Relaxed structures from a DFT study of these cases:
- F in place of one Ni atom 0.5 Å below the Ni/Si-terminated NiSi(111) surface; axes b < a < c
- F in place of one Ni atom 1.7 Å below the Ni/Si-terminated NiSi(111) surface; axes b < a < c
- F in place of one Ni atom 4.0 Å below the Ni/Si-terminated NiSi(111) surface; axes b < a < c

They can include metastable forms, forms that only their symmetry keeps from distorting, and reference structures, such as a clean host or a free molecule. Many lattices were held, and may come from another functional. Learned potentials proposed many of the starting structures, and made any amorphous part.

A slab (1 F, 35 Ni and 40 Si atoms), relaxed in rev-vdW-DF2 with the first 26 atoms held:
76
Lattice="10.154 0 0 -0.47 7.5943 0 0 0 24.3" pbc="T T F"
Si 8.977 0.833 5.5
Si 3.665 4.63 5.5
Ni 1.128 0.699 5.714
Ni 5.97 4.496 5.714
Si 5.958 2.223 5.849
Si 0.646 6.02 5.849
Si 3.379 1.497 5.925
Si 8.221 5.294 5.925
Ni 8.209 3.022 6.06
Ni 2.897 6.819 6.06
Si 0.36 2.887 6.274
Si 5.202 6.684 6.274
Ni 7.278 0.711 7.01
Ni 1.966 4.508 7.01
Ni 4.285 3.147 7.279
Ni 9.127 6.944 7.279
Si 1.049 0.97 8.015
Si 5.891 4.768 8.015
Ni 3.354 0.836 8.229
Ni 8.196 4.633 8.229
Si 5.605 1.635 8.44
Si 8.184 2.361 8.365
Si 0.293 5.432 8.44
Si 2.872 6.158 8.365
Ni 0.281 3.159 8.575
Ni 5.123 6.956 8.575
Si 2.587 3.023 8.77
Si 7.428 6.812 8.78
Ni 9.499 0.856 9.544
Ni 4.194 4.65 9.557
Ni 6.487 3.292 9.806
Ni 1.185 7.094 9.797
Si 3.253 1.14 10.517
Si 8.08 4.919 10.536
Ni 0.251 4.795 10.747
Ni 5.565 1.003 10.753
Si 0.22 2.526 10.882
Si 2.504 5.578 10.942
Si 5.077 6.318 10.894
Si 7.812 1.79 10.952
Ni 2.474 3.305 11.084
Ni 7.322 7.101 11.095
Si 4.791 3.181 11.341
Si 9.635 6.971 11.301
Ni 1.547 1.004 12.027
Ni 6.382 4.798 12.065
Ni 8.686 3.457 12.308
Ni 3.389 7.259 12.276
Si 5.443 1.306 13.073
Si 0.133 5.082 13.06
Ni 7.76 1.148 13.222
Ni 2.439 4.939 13.229
Si 10.016 1.925 13.427
Si 2.418 2.677 13.399
Si 7.239 6.478 13.412
Si 4.683 5.74 13.475
Ni 9.512 7.252 13.593
Ni 4.712 3.469 13.66
Si 1.69 7.124 13.787
Si 7.02 3.306 13.962
Ni 3.729 1.194 14.563
Ni 8.557 4.977 14.558
Ni 0.703 3.597 14.813
Ni 5.511 7.428 14.832
Si 7.698 1.115 15.61
Si 2.197 5.198 15.617
Ni 9.983 1.325 15.669
Ni 4.606 5.217 15.731
Si 4.173 3.07 15.948
Si 1.977 2.076 16.025
Si 8.843 3.271 16.026
Si 6.86 5.879 15.955
Si 9.345 6.681 15.952
Ni 1.386 7.391 15.987
Si 3.64 7.205 16.275
F 8.611 3.658 17.596

A slab (1 F, 35 Ni and 40 Si atoms), relaxed in rev-vdW-DF2 with the first 26 atoms held:
76
Lattice="10.154 0 0 -0.47 7.5943 0 0 0 24.3" pbc="T T F"
Si 8.977 0.833 5.5
Si 3.665 4.63 5.5
Ni 1.128 0.699 5.714
Ni 5.97 4.496 5.714
Si 5.958 2.223 5.849
Si 0.646 6.02 5.849
Si 3.379 1.497 5.925
Si 8.221 5.294 5.925
Ni 8.209 3.022 6.06
Ni 2.897 6.819 6.06
Si 0.36 2.887 6.274
Si 5.202 6.684 6.274
Ni 7.278 0.711 7.01
Ni 1.966 4.508 7.01
Ni 4.285 3.147 7.279
Ni 9.127 6.944 7.279
Si 1.049 0.97 8.015
Si 5.891 4.768 8.015
Ni 3.354 0.836 8.229
Ni 8.196 4.633 8.229
Si 5.605 1.635 8.44
Si 8.184 2.361 8.365
Si 0.293 5.432 8.44
Si 2.872 6.158 8.365
Ni 0.281 3.159 8.575
Ni 5.123 6.956 8.575
Si 2.588 3.027 8.772
Si 7.428 6.817 8.78
Ni 9.496 0.855 9.552
Ni 4.198 4.656 9.559
Ni 6.5 3.292 9.805
Ni 1.19 7.093 9.795
Si 3.257 1.143 10.513
Si 8.096 4.921 10.528
Ni 0.267 4.793 10.746
Ni 5.57 1.012 10.755
Si 0.23 2.524 10.875
Si 5.066 6.341 10.887
Si 7.808 1.777 11.001
Si 2.51 5.585 10.953
Ni 2.485 3.309 11.087
Ni 7.33 7.099 11.105
Si 4.795 3.172 11.321
Si 9.64 6.955 11.293
Ni 1.553 0.997 12.018
Ni 6.377 4.832 12.032
Ni 8.703 3.465 12.297
Ni 3.388 7.275 12.279
Si 5.47 1.29 13.105
Si 0.141 5.078 13.069
Ni 2.444 4.937 13.241
Ni 7.792 1.194 13.32
Si 10.035 1.884 13.406
Si 2.393 2.667 13.405
Si 7.226 6.499 13.44
Si 4.686 5.768 13.471
Ni 4.645 3.48 13.613
Ni 9.497 7.226 13.574
Si 6.91 3.347 13.776
Si 1.68 7.114 13.79
Ni 3.725 1.184 14.563
Ni 8.538 4.954 14.564
Ni 0.645 3.548 14.802
Ni 5.55 7.432 14.873
Si 8.536 2.883 15.507
Si 2.169 5.149 15.627
Ni 9.96 1.21 15.668
Ni 4.562 5.164 15.691
Si 4.152 3.024 15.927
Si 6.806 5.737 15.929
Si 9.421 6.567 15.924
Si 1.932 2.051 16.026
Ni 1.417 7.362 16.004
Si 3.663 7.174 16.245
Si 7.744 0.621 16.288
F 7.437 0.855 17.885

A slab (1 F, 35 Ni and 40 Si atoms), relaxed in rev-vdW-DF2 with the first 26 atoms held:
76
Lattice="10.154 0 0 -0.47 7.5943 0 0 0 24.3" pbc="T T F"
Si 8.977 0.833 5.5
Si 3.665 4.63 5.5
Ni 1.128 0.699 5.714
Ni 5.97 4.496 5.714
Si 5.958 2.223 5.849
Si 0.646 6.02 5.849
Si 3.379 1.497 5.925
Si 8.221 5.294 5.925
Ni 8.209 3.022 6.06
Ni 2.897 6.819 6.06
Si 0.36 2.887 6.274
Si 5.202 6.684 6.274
Ni 7.278 0.711 7.01
Ni 1.966 4.508 7.01
Ni 4.285 3.147 7.279
Ni 9.127 6.944 7.279
Si 1.049 0.97 8.015
Si 5.891 4.768 8.015
Ni 3.354 0.836 8.229
Ni 8.196 4.633 8.229
Si 5.605 1.635 8.44
Si 8.184 2.361 8.365
Si 0.293 5.432 8.44
Si 2.872 6.158 8.365
Ni 0.281 3.159 8.575
Ni 5.123 6.956 8.575
Si 2.584 3.027 8.778
Si 7.429 6.816 8.771
Ni 4.197 4.644 9.544
Ni 9.502 0.852 9.555
Ni 6.505 3.291 9.813
Ni 1.17 7.098 9.81
Si 3.214 1.156 10.518
Si 8.091 4.935 10.522
Ni 5.543 1.002 10.726
Ni 0.252 4.799 10.739
Si 0.195 2.525 10.916
Si 2.507 5.571 10.91
Si 5.068 6.321 10.869
Si 7.801 1.759 10.977
Ni 2.463 3.303 11.106
Ni 7.3 7.098 11.085
Si 4.789 3.175 11.307
Si 9.62 6.988 11.351
Ni 6.386 4.823 12.049
Ni 1.51 1.039 12.062
Ni 3.369 7.267 12.224
Ni 8.673 3.434 12.271
Si 0.112 5.076 13.037
Si 5.435 1.258 13.057
Ni 2.432 4.966 13.185
Ni 7.759 1.146 13.347
Si 4.666 5.751 13.426
Si 7.269 6.508 13.402
Si 2.326 2.714 13.456
Si 9.948 1.934 13.623
Ni 4.641 3.46 13.577
Si 1.685 7.133 13.744
Ni 9.532 7.239 13.671
Si 6.946 3.28 13.773
Ni 8.475 4.894 14.411
Ni 3.691 1.198 14.51
Ni 0.66 3.681 14.871
Ni 5.535 7.393 14.854
Si 2.245 5.189 15.549
Ni 4.528 5.175 15.648
Si 7.205 1.466 15.751
Ni 6.51 3.587 15.941
Si 6.783 5.841 15.923
Si -0.222 5.951 15.868
Ni 1.441 7.444 15.922
Si 1.94 2.119 16.033
Si 4.314 2.957 15.962
Si 3.66 7.213 16.227
F 8.502 1.122 16.701
Si 8.51 4.357 16.862

A slab (1 F, 35 Ni and 40 Si atoms), relaxed in rev-vdW-DF2 with the first 26 atoms held:
76
Lattice="10.154 0 0 -0.47 7.5943 0 0 0 24.3" pbc="T T F"
Si 8.977 0.833 5.5
Si 3.665 4.63 5.5
Ni 1.128 0.699 5.714
Ni 5.97 4.496 5.714
Si 5.958 2.223 5.849
Si 0.646 6.02 5.849
Si 3.379 1.497 5.925
Si 8.221 5.294 5.925
Ni 8.209 3.022 6.06
Ni 2.897 6.819 6.06
Si 0.36 2.887 6.274
Si 5.202 6.684 6.274
Ni 7.278 0.711 7.01
Ni 1.966 4.508 7.01
Ni 4.285 3.147 7.279
Ni 9.127 6.944 7.279
Si 1.049 0.97 8.015
Si 5.891 4.768 8.015
Ni 3.354 0.836 8.229
Ni 8.196 4.633 8.229
Si 5.605 1.635 8.44
Si 8.184 2.361 8.365
Si 0.293 5.432 8.44
Si 2.872 6.158 8.365
Ni 0.281 3.159 8.575
Ni 5.123 6.956 8.575
Si 2.583 3.019 8.777
Si 7.428 6.819 8.769
Ni 4.189 4.652 9.543
Ni 9.507 0.85 9.558
Ni 6.505 3.296 9.8
Ni 1.17 7.092 9.81
Si 3.222 1.137 10.53
Si 8.1 4.938 10.518
Ni 5.551 1.005 10.722
Ni 0.26 4.799 10.772
Si 0.224 2.514 10.914
Si 2.505 5.581 10.933
Si 5.048 6.332 10.877
Si 7.812 1.773 10.961
Ni 2.468 3.3 11.095
Ni 7.303 7.104 11.081
Si 4.789 3.176 11.296
Si 9.626 6.981 11.347
Ni 6.375 4.821 12.011
Ni 1.539 1.021 12.086
Ni 8.704 3.457 12.259
Ni 3.369 7.267 12.277
Si 5.476 1.305 13.025
Si 0.13 5.092 13.105
Ni 2.428 4.935 13.193
Ni 7.782 1.161 13.279
Si 2.414 2.679 13.445
Si 7.262 6.472 13.375
Si 4.656 5.743 13.451
Si 10.009 1.961 13.583
Ni 4.691 3.484 13.571
Ni 9.524 7.282 13.668
Si 7.011 3.362 13.767
Si 1.68 7.109 13.846
Ni 3.787 1.18 14.518
Ni 8.574 4.982 14.557
Ni 5.552 7.418 14.76
Ni 0.782 3.611 14.926
Si 2.367 5.191 15.582
Si 7.39 1.444 15.663
Ni 4.716 5.179 15.706
Si 8.791 7.437 15.831
Si 4.607 2.943 15.93
Ni 6.799 3.633 15.987
Si 6.911 5.904 15.954
Ni 1.652 7.469 16.046
Si 2.266 2.187 16.063
Si 9.076 3.353 16.165
Si 3.824 7.203 16.29
F -0.302 7.311 17.136

A slab (1 F, 35 Ni and 40 Si atoms), relaxed in rev-vdW-DF2 with the first 26 atoms held:
76
Lattice="10.154 0 0 -0.47 7.5943 0 0 0 24.3" pbc="T T F"
Si 8.977 0.833 5.5
Si 3.665 4.63 5.5
Ni 1.128 0.699 5.714
Ni 5.97 4.496 5.714
Si 5.958 2.223 5.849
Si 0.646 6.02 5.849
Si 3.379 1.497 5.925
Si 8.221 5.294 5.925
Ni 8.209 3.022 6.06
Ni 2.897 6.819 6.06
Si 0.36 2.887 6.274
Si 5.202 6.684 6.274
Ni 7.278 0.711 7.01
Ni 1.966 4.508 7.01
Ni 4.285 3.147 7.279
Ni 9.127 6.944 7.279
Si 1.049 0.97 8.015
Si 5.891 4.768 8.015
Ni 3.354 0.836 8.229
Ni 8.196 4.633 8.229
Si 5.605 1.635 8.44
Si 8.184 2.361 8.365
Si 0.293 5.432 8.44
Si 2.872 6.158 8.365
Ni 0.281 3.159 8.575
Ni 5.123 6.956 8.575
Si 2.585 3.024 8.776
Si 7.428 6.82 8.787
Ni 9.5 0.853 9.549
Ni 4.195 4.651 9.547
Ni 6.503 3.294 9.797
Ni 1.187 7.092 9.796
Si 3.239 1.136 10.522
Si 8.095 4.924 10.529
Ni 5.562 1.006 10.735
Ni 0.262 4.791 10.75
Si 0.214 2.518 10.908
Si 2.512 5.578 10.941
Si 5.066 6.333 10.88
Si 7.816 1.781 10.976
Ni 2.473 3.3 11.095
Ni 7.325 7.106 11.121
Si 4.794 3.179 11.297
Si 9.642 6.964 11.301
Ni 1.538 1.011 12.041
Ni 6.378 4.831 12.031
Ni 8.705 3.461 12.299
Ni 3.383 7.263 12.276
Si 5.466 1.288 13.054
Si 0.125 5.081 13.079
Ni 2.42 4.944 13.218
Ni 7.785 1.163 13.308
Si 2.4 2.667 13.422
Si 7.263 6.466 13.436
Si 4.671 5.761 13.484
Si 10.001 1.925 13.555
Ni 4.658 3.485 13.566
Ni 9.509 7.256 13.593
Si 6.971 3.346 13.758
Si 1.68 7.127 13.794
Ni 3.761 1.187 14.546
Ni 8.607 4.97 14.624
Ni 0.761 3.595 14.854
Ni 5.58 7.433 14.851
Si 7.416 1.509 15.644
Si 2.258 5.205 15.612
Ni 4.635 5.204 15.718
Si 4.541 2.956 15.926
Ni 6.708 3.709 15.931
Si 9.422 6.839 15.887
Si 2.113 2.135 16.035
Si 6.97 5.984 16.005
Ni 1.459 7.451 15.988
Si 9.079 3.211 16.142
Si 3.701 7.195 16.254
F 9.329 3.386 17.747

A slab (1 F, 35 Ni and 40 Si atoms), relaxed in rev-vdW-DF2 with the first 26 atoms held:
76
Lattice="10.154 0 0 -0.47 7.5943 0 0 0 24.3" pbc="T T F"
Si 8.977 0.833 5.5
Si 3.665 4.63 5.5
Ni 1.128 0.699 5.714
Ni 5.97 4.496 5.714
Si 5.958 2.223 5.849
Si 0.646 6.02 5.849
Si 3.379 1.497 5.925
Si 8.221 5.294 5.925
Ni 8.209 3.022 6.06
Ni 2.897 6.819 6.06
Si 0.36 2.887 6.274
Si 5.202 6.684 6.274
Ni 7.278 0.711 7.01
Ni 1.966 4.508 7.01
Ni 4.285 3.147 7.279
Ni 9.127 6.944 7.279
Si 1.049 0.97 8.015
Si 5.891 4.768 8.015
Ni 3.354 0.836 8.229
Ni 8.196 4.633 8.229
Si 5.605 1.635 8.44
Si 8.184 2.361 8.365
Si 0.293 5.432 8.44
Si 2.872 6.158 8.365
Ni 0.281 3.159 8.575
Ni 5.123 6.956 8.575
Si 2.583 3.012 8.742
Si 7.424 6.818 8.77
Ni 9.497 0.852 9.549
Ni 4.192 4.646 9.551
Ni 6.483 3.294 9.808
Ni 1.18 7.092 9.803
Si 3.253 1.126 10.536
Si 8.073 4.937 10.524
Ni 0.243 4.803 10.739
Ni 5.566 1.02 10.793
Si 0.199 2.524 10.885
Si 2.497 5.579 10.947
Si 5.045 6.339 10.883
Si 7.807 1.787 10.956
Ni 2.449 3.313 11.021
Ni 7.301 7.105 11.089
Si 4.781 3.188 11.347
Si 9.62 6.974 11.318
Ni 1.527 1.021 12.027
Ni 6.372 4.846 12.044
Ni 8.707 3.469 12.281
Ni 3.362 7.249 12.28
Si 0.15 5.066 13.071
Ni 7.722 1.168 13.227
Si 5.34 1.307 13.195
Si 2.375 2.769 13.27
Ni 2.484 4.968 13.284
Si 7.276 6.489 13.41
Si 10.013 1.983 13.52
Si 4.71 5.826 13.505
Ni 4.722 3.553 13.621
Ni 9.503 7.287 13.61
Si 7.006 3.343 13.785
Si 1.621 7.032 13.788
F 2.894 1.633 14.541
Ni 8.607 4.975 14.545
Ni 0.82 3.645 14.909
Ni 5.645 7.457 14.877
Si 7.624 1.44 15.627
Ni 10.022 1.391 15.744
Si 2.373 5.163 15.739
Ni 4.715 5.292 15.785
Si 4.565 3.09 16.044
Ni 6.775 3.668 15.986
Si 6.992 5.946 16.029
Si 9.313 6.748 15.995
Ni 1.391 7.29 16.089
Si 3.67 7.29 16.084
Si 2.131 2.054 16.228
Si 9.047 3.409 16.256

A slab (1 F, 35 Ni and 40 Si atoms), relaxed in rev-vdW-DF2 with the first 26 atoms held:
76
Lattice="10.154 0 0 -0.47 7.5943 0 0 0 24.3" pbc="T T F"
Si 8.977 0.833 5.5
Si 3.665 4.63 5.5
Ni 1.128 0.699 5.714
Ni 5.97 4.496 5.714
Si 5.958 2.223 5.849
Si 0.646 6.02 5.849
Si 3.379 1.497 5.925
Si 8.221 5.294 5.925
Ni 8.209 3.022 6.06
Ni 2.897 6.819 6.06
Si 0.36 2.887 6.274
Si 5.202 6.684 6.274
Ni 7.278 0.711 7.01
Ni 1.966 4.508 7.01
Ni 4.285 3.147 7.279
Ni 9.127 6.944 7.279
Si 1.049 0.97 8.015
Si 5.891 4.768 8.015
Ni 3.354 0.836 8.229
Ni 8.196 4.633 8.229
Si 5.605 1.635 8.44
Si 8.184 2.361 8.365
Si 0.293 5.432 8.44
Si 2.872 6.158 8.365
Ni 0.281 3.159 8.575
Ni 5.123 6.956 8.575
Si 2.582 3.022 8.783
Si 7.427 6.821 8.771
Ni 4.186 4.641 9.538
Ni 9.507 0.856 9.554
Ni 6.492 3.293 9.795
Ni 1.188 7.094 9.804
Si 3.248 1.144 10.525
Si 8.08 4.943 10.516
Ni 0.244 4.8 10.74
Ni 5.57 1.014 10.791
Si 7.813 1.78 10.938
Si 0.221 2.528 10.897
Si 5.046 6.332 10.868
Si 2.491 5.553 10.951
Ni 2.466 3.299 11.115
Ni 7.307 7.097 11.089
Si 4.788 3.173 11.301
Si 9.638 6.976 11.317
Ni 6.363 4.827 12.021
Ni 1.548 1.041 12.065
Ni 3.35 7.253 12.24
Ni 8.684 3.468 12.26
Si 0.155 5.052 13.079
Ni 7.652 1.139 13.188
Si 5.246 1.269 13.208
Ni 2.463 4.946 13.292
Si 4.68 5.797 13.442
Si 7.236 6.479 13.408
Si 9.933 1.951 13.488
Si 2.513 2.631 13.481
Ni 4.676 3.507 13.556
Ni 9.497 7.262 13.592
Si 6.972 3.307 13.743
Si 1.658 7.128 13.752
Ni 8.551 4.966 14.516
Ni 0.722 3.601 14.881
Ni 5.552 7.423 14.864
Si 7.529 1.394 15.591
Ni 9.9 1.368 15.713
Si 2.213 5.211 15.703
Ni 4.559 5.223 15.667
Si 2.13 1.968 15.827
Si 4.377 2.991 15.827
Ni 6.629 3.6 15.919
Ni 1.322 7.353 15.924
Si 6.864 5.878 15.99
Si 9.238 6.725 15.961
Si 8.933 3.377 16.221
Si 3.638 7.306 16.212
F 4.367 0.025 17.799

A slab (1 F, 35 Ni and 40 Si atoms), relaxed in rev-vdW-DF2 with the first 26 atoms held:
76
Lattice="10.154 0 0 -0.47 7.5943 0 0 0 24.3" pbc="T T F"
Si 8.977 0.833 5.5
Si 3.665 4.63 5.5
Ni 1.128 0.699 5.714
Ni 5.97 4.496 5.714
Si 5.958 2.223 5.849
Si 0.646 6.02 5.849
Si 3.379 1.497 5.925
Si 8.221 5.294 5.925
Ni 8.209 3.022 6.06
Ni 2.897 6.819 6.06
Si 0.36 2.887 6.274
Si 5.202 6.684 6.274
Ni 7.278 0.711 7.01
Ni 1.966 4.508 7.01
Ni 4.285 3.147 7.279
Ni 9.127 6.944 7.279
Si 1.049 0.97 8.015
Si 5.891 4.768 8.015
Ni 3.354 0.836 8.229
Ni 8.196 4.633 8.229
Si 5.605 1.635 8.44
Si 8.184 2.361 8.365
Si 0.293 5.432 8.44
Si 2.872 6.158 8.365
Ni 0.281 3.159 8.575
Ni 5.123 6.956 8.575
Si 2.579 3.024 8.774
Si 7.433 6.834 8.787
Ni 4.191 4.644 9.547
Ni 9.512 0.856 9.579
Ni 6.539 3.283 9.849
Ni 1.166 7.083 9.81
Si 3.201 1.148 10.52
Si 8.089 4.923 10.479
Ni 5.541 1.017 10.716
Ni 0.235 4.818 10.785
Si 5.001 6.369 10.846
Si 7.853 1.781 11.039
Si 0.121 2.581 10.977
Si 2.494 5.57 10.953
Ni 2.442 3.304 11.091
Ni 7.307 7.082 11.112
Si 4.769 3.17 11.31
Si 9.614 6.939 11.344
Ni 6.239 4.91 11.938
Ni 1.495 1.016 12.032
Ni 3.36 7.264 12.265
F 7.889 3.91 12.922
Si 5.432 1.237 13.027
Si 0.169 5.089 13.132
Ni 7.74 1.048 13.275
Ni 2.472 4.934 13.259
Si 2.418 2.652 13.402
Si 9.919 1.939 13.47
Si 4.676 5.763 13.491
Si 7.256 6.424 13.468
Ni 4.686 3.46 13.6
Ni 9.515 7.253 13.636
Si 1.684 7.146 13.802
Si 6.886 3.018 13.981
Ni 3.776 1.183 14.566
Ni 0.715 3.619 14.814
Ni 8.708 5.143 14.879
Ni 5.585 7.43 14.887
Si 2.241 5.213 15.626
Si 7.718 1.293 15.689
Ni 4.638 5.171 15.71
Ni 10.049 1.417 15.786
Si 2.125 2.167 15.989
Si 4.52 2.94 15.981
Si 6.867 5.915 16.006
Ni 1.501 7.471 16.01
Ni 6.758 3.617 16.058
Si 9.495 6.822 16.088
Si 9.043 3.374 16.32
Si 3.724 7.181 16.289

A slab (1 F, 35 Ni and 40 Si atoms), relaxed in rev-vdW-DF2 with the first 26 atoms held:
76
Lattice="10.154 0 0 -0.47 7.5943 0 0 0 24.3" pbc="T T F"
Si 8.977 0.833 5.5
Si 3.665 4.63 5.5
Ni 1.128 0.699 5.714
Ni 5.97 4.496 5.714
Si 5.958 2.223 5.849
Si 0.646 6.02 5.849
Si 3.379 1.497 5.925
Si 8.221 5.294 5.925
Ni 8.209 3.022 6.06
Ni 2.897 6.819 6.06
Si 0.36 2.887 6.274
Si 5.202 6.684 6.274
Ni 7.278 0.711 7.01
Ni 1.966 4.508 7.01
Ni 4.285 3.147 7.279
Ni 9.127 6.944 7.279
Si 1.049 0.97 8.015
Si 5.891 4.768 8.015
Ni 3.354 0.836 8.229
Ni 8.196 4.633 8.229
Si 5.605 1.635 8.44
Si 8.184 2.361 8.365
Si 0.293 5.432 8.44
Si 2.872 6.158 8.365
Ni 0.281 3.159 8.575
Ni 5.123 6.956 8.575
Si 2.604 3.039 8.792
Si 7.421 6.798 8.776
Ni 9.486 0.829 9.532
Ni 4.2 4.649 9.566
Ni 6.521 3.289 9.831
Ni 1.184 7.104 9.793
Si 3.215 1.132 10.547
Si 8.101 4.951 10.534
Ni 5.51 0.98 10.733
Si 0.453 2.477 10.717
Ni 0.308 4.853 10.73
Si 7.719 1.711 10.95
Si 5.039 6.319 10.903
Si 2.517 5.597 10.964
Ni 7.305 7.084 11.111
Ni 2.505 3.323 11.164
Si 4.808 3.161 11.341
Si 9.632 6.954 11.321
F 9.088 2.748 11.703
Ni 6.361 4.792 12.019
Ni 1.527 1.01 12.094
Ni 3.368 7.261 12.306
Si 5.415 1.272 13.089
Si 0.123 5.044 13.08
Ni 7.68 1.059 13.295
Ni 2.454 4.936 13.279
Si 7.248 6.384 13.416
Si 2.338 2.677 13.467
Si 4.687 5.732 13.472
Ni 4.69 3.444 13.633
Ni 9.486 7.201 13.604
Si 7.116 3.315 13.702
Si 1.65 7.08 13.815
Si 9.824 1.812 13.894
Ni 3.69 1.166 14.555
Ni 8.586 4.98 14.649
Ni 0.66 3.599 14.885
Ni 5.568 7.382 14.872
Si 7.573 1.382 15.644
Si 2.185 5.186 15.661
Ni 4.577 5.156 15.695
Ni 6.653 3.579 15.91
Si 4.447 2.924 15.956
Si 6.86 5.874 16.018
Si 9.347 6.744 16.019
Ni 1.386 7.422 16.016
Ni 9.96 1.401 16.1
Si 2.07 2.124 16.072
Si 3.648 7.156 16.227
Si 8.909 3.427 16.388
